Relaxed surfaces of Cu2HgSnTe4 (I-4)

Miller indices refer to the conventional cell with roughly a = 6.2 Å, c = 12.4 Å. A slab's termination, or an adsorbate's site, needn't be the most stable one. Unless it was free, the lattice is the bulk crystal's, which may come from another functional.

A (111) slab (10 Cu, 5 Hg, 5 Sn and 20 Te atoms), relaxed in r2SCAN+rVV10 with the first 16 atoms held:
40
Lattice="8.7533 0 0 -4.3766 13.1525 0 0 0 24.2221" pbc="T T F"
Te 2.038 5.892 10.218
Te 6.715 5.782 10.529
Cu 0 7.304 10.891
Sn 4.377 7.304 10.891
Te 4.542 2.245 11.267
Te -0.165 2.145 11.551
Hg 2.188 3.652 11.923
Cu 6.565 3.652 11.923
Te -2.339 11.74 12.282
Te 2.339 11.63 12.593
Cu 0 0 12.955
Sn 4.377 0 12.955
Te 0.165 8.094 13.331
Te 4.212 7.993 13.614
Hg -2.188 9.5 13.987
Cu 2.188 9.5 13.987
Te 4.12 3.206 7.161
Te 0.152 3.45 7.245
Te 2.043 13.093 8.147
Hg 6.38 4.245 8.176
Cu 2.24 4.306 8.325
Te -2.032 12.894 8.338
Cu 4.333 1.298 8.846
Sn 0.039 1.203 8.886
Te 4.546 9.516 9.243
Te -0.191 9.342 9.426
Hg 2.077 10.823 9.822
Cu -2.126 10.867 9.894
Te 6.551 4.542 14.351
Cu 4.307 5.63 14.426
Te 2.18 4.36 14.693
Cu 2.178 1.981 15.434
Hg 6.681 2.013 15.393
Te 0.192 0.476 15.459
Sn -0.012 6.149 15.487
Te 4.256 0.594 15.725
Cu -0.055 11.279 16.351
Te 2.061 9.919 16.482
Te -2.169 9.976 16.751
Sn 4.242 11.504 17.417

A (215) slab (12 Cu, 6 Hg, 6 Sn and 24 Te atoms), relaxed in r2SCAN+rVV10 with the first 18 atoms held:
48
Lattice="11.5859 0 0 -3.3194 11.1002 0 0 0 25.0645" pbc="T T F"
Sn 1.666 2.211 10.535
Te 3.132 8.641 10.835
Cu 0.833 9.733 10.997
Te 5.754 5.342 11.362
Cu 3.319 6.156 11.459
Te 8.467 1.702 11.613
Hg 5.806 2.579 11.921
Te 7.51 8.939 12.026
Sn 4.973 10.102 12.382
Te 9.758 5.433 12.682
Cu 7.459 6.525 12.844
Te 0.794 2.133 13.209
Cu 9.945 2.947 13.306
Te 0.188 9.594 13.46
Hg -2.474 10.47 13.768
Te 2.55 5.73 13.873
Sn 0.013 6.893 14.23
Te 4.798 2.224 14.529
Te 5.103 4.156 6.965
Te 7.578 0.769 7.387
Te 6.996 8.15 7.881
Cu 5.567 1.999 8.18
Te 9.242 4.264 8.424
Hg 4.661 9.478 8.593
Sn 6.767 5.499 8.723
Te -0.068 0.841 8.853
Cu 3.684 3.433 8.904
Cu 9.131 1.786 9.128
Te -0.794 8.777 9.324
Cu 8.358 9.485 9.631
Te 1.814 4.902 9.779
Hg -1.137 6.195 10.006
Te 4.27 1.053 10.124
Cu 2.489 3.282 14.714
Hg 4.423 7.356 15.134
Te 4.014 10.086 15.084
Cu 1.531 10.888 15.227
Te 6.875 6.166 15.348
Te 9.043 2.61 15.696
Cu 9.378 0.16 15.952
Cu 8.672 7.596 16.366
Te 8.173 10.063 16.42
Sn 6.409 3.53 16.598
Hg -0.437 4.008 16.807
Te -0.604 6.854 16.941
Te 2.113 3.09 17.231
Te 0.863 10.217 17.541
Sn 1.795 0.384 18.129

A (130) slab (24 Cu, 12 Hg, 12 Sn and 48 Te atoms), relaxed in r2SCAN+rVV10:
96
Lattice="12.403 0 0 0 19.573 0 0 0 26.0238" pbc="T T F"
Te 4.57 1.919 7.333
Te 11.213 11.316 7.365
Sn 1.661 1.98 7.504
Te 0.629 9.166 7.809
Te 7.321 18.6 7.753
Te 7.718 9.169 8.075
Te 1.911 18.621 8.181
Hg 9.508 7.24 8.414
Sn 6.868 14.807 8.378
Cu 8.698 16.663 8.389
Te 4.637 5.945 8.633
Cu 5.626 3.644 8.788
Cu 11.918 13.214 8.806
Te 10.909 15.56 8.77
Cu 9.419 10.891 9.133
Te 4.402 15.841 9.139
Te 11.275 5.518 9.243
Cu 3.342 0.9 9.349
Hg 8.803 0.529 9.408
Hg 2.473 10.232 9.464
Cu 6.348 17.429 9.866
Sn 6.166 7.828 10.013
Cu 12.266 7.867 9.981
Sn 0.032 17.658 10.011
Te 7.752 3.129 10.092
Te 7.687 12.564 10.056
Te 1.593 12.911 10.188
Te 1.663 2.636 10.337
Hg 3.211 4.912 10.812
Cu 9.431 4.967 10.95
Te 10.775 9.74 10.991
Te 4.869 19.358 10.962
Hg 9.413 14.524 11.065
Cu 3.099 14.834 11.066
Te 10.853 0.099 11.238
Te 4.591 9.872 11.2
Te 1.612 7.099 11.811
Te 7.874 16.836 11.875
Te 7.73 6.605 12.019
Cu 6.159 11.8 11.952
Cu 12.363 2.014 12.12
Te 1.422 16.442 12.133
Sn 6.263 1.934 12.181
Sn 0.027 11.685 12.163
Te 4.652 13.707 12.717
Te 10.776 3.867 12.858
Hg 2.985 18.636 12.926
Cu 3.126 8.781 13.01
Cu 9.328 18.621 13.013
Hg 9.187 8.766 13.098
Te 4.574 3.962 13.166
Te 10.854 13.695 13.307
Sn 0.062 5.895 13.843
Cu 6.161 5.816 13.904
Te 7.623 10.96 13.891
Sn 6.228 15.717 13.861
Te 1.529 1.224 14.005
Te 1.673 10.566 14.148
Cu 12.361 15.602 14.072
Te 7.814 0.73 14.213
Te 4.652 7.73 14.785
Te 10.793 17.53 14.823
Cu 9.3 12.568 14.958
Hg 3.211 12.879 14.959
Te 4.574 17.662 15.033
Cu 3.229 2.863 15.073
Te 11.071 8.044 15.062
Hg 9.412 2.917 15.212
Te 7.864 5.193 15.687
Te 7.795 14.492 15.836
Te 1.551 4.7 15.932
Sn 12.368 0.001 16.011
Sn 6.233 9.744 16.012
Te 1.486 14.838 15.968
Cu 6.065 19.535 16.043
Cu 0.146 9.974 16.157
Hg 2.602 7.3 16.616
Hg 8.675 17.17 16.56
Cu 9.544 6.929 16.675
Te 5.074 2.311 16.781
Te 10.603 11.561 16.885
Cu 3.218 16.511 16.891
Cu 11.828 4.185 17.235
Cu 5.716 14.188 17.218
Te 4.707 11.842 17.254
Te 10.838 1.884 17.391
Hg 3.307 0.59 17.61
Cu 2.496 10.739 17.634
Sn 0.666 12.595 17.646
Te 8.113 8.781 17.843
Te 1.517 18.233 17.949
Te 6.83 18.236 18.215
Te 1.12 8.802 18.271
Sn 7.862 5.849 18.519
Te 10.772 5.91 18.691
Te 5.011 16.086 18.659

A (101) slab (12 Cu, 6 Hg, 6 Sn and 24 Te atoms), relaxed in r2SCAN+rVV10 with the first 22 atoms held:
48
Lattice="6.1895 0 0 0 13.8616 0 0 0 30.8946" pbc="T T F"
Te 1.537 6.151 12.188
Te 4.632 13.081 12.188
Cu 3.095 4.167 12.678
Cu 0 11.098 12.678
Te 1.77 2.079 13.377
Te 4.865 9.01 13.377
Cu 3.095 0.011 14.063
Cu 0 6.942 14.063
Te 4.652 4.968 14.558
Te 1.558 11.899 14.558
Sn 0 2.785 15.447
Sn 3.095 9.716 15.447
Te 4.419 0.707 16.128
Te 1.324 7.637 16.128
Hg 3.095 5.56 16.832
Hg 0 12.49 16.832
Te 1.537 3.387 17.726
Te 4.632 10.318 17.726
Cu 3.095 1.403 18.216
Cu 0 8.334 18.216
Te 4.865 6.246 18.915
Te 1.77 13.177 18.915
Te 1.403 4.788 7.613
Te 4.482 11.627 7.674
Cu 6.141 13.273 8.294
Te 4.64 7.659 8.872
Te 1.753 0.881 9
Cu 2.727 3.261 8.982
Cu 5.725 9.904 9.034
Sn 0.072 5.592 9.809
Sn 3.072 12.424 9.928
Te 4.511 3.525 10.672
Te 1.355 10.329 10.669
Hg 0.018 1.345 11.203
Hg 3.2 8.188 11.169
Cu 0.095 4.254 19.663
Cu 3.2 11.207 19.684
Te 4.713 2.24 20.024
Te 1.677 9.126 20.021
Sn 6.147 13.843 20.947
Sn 3.087 6.846 20.985
Te 4.694 11.6 21.73
Hg 2.708 2.629 21.821
Te 1.227 4.968 21.834
Hg 6.093 8.726 21.985
Cu 2.927 13.022 22.567
Te 1.272 0.748 23.323
Te 4.181 7.586 23.42
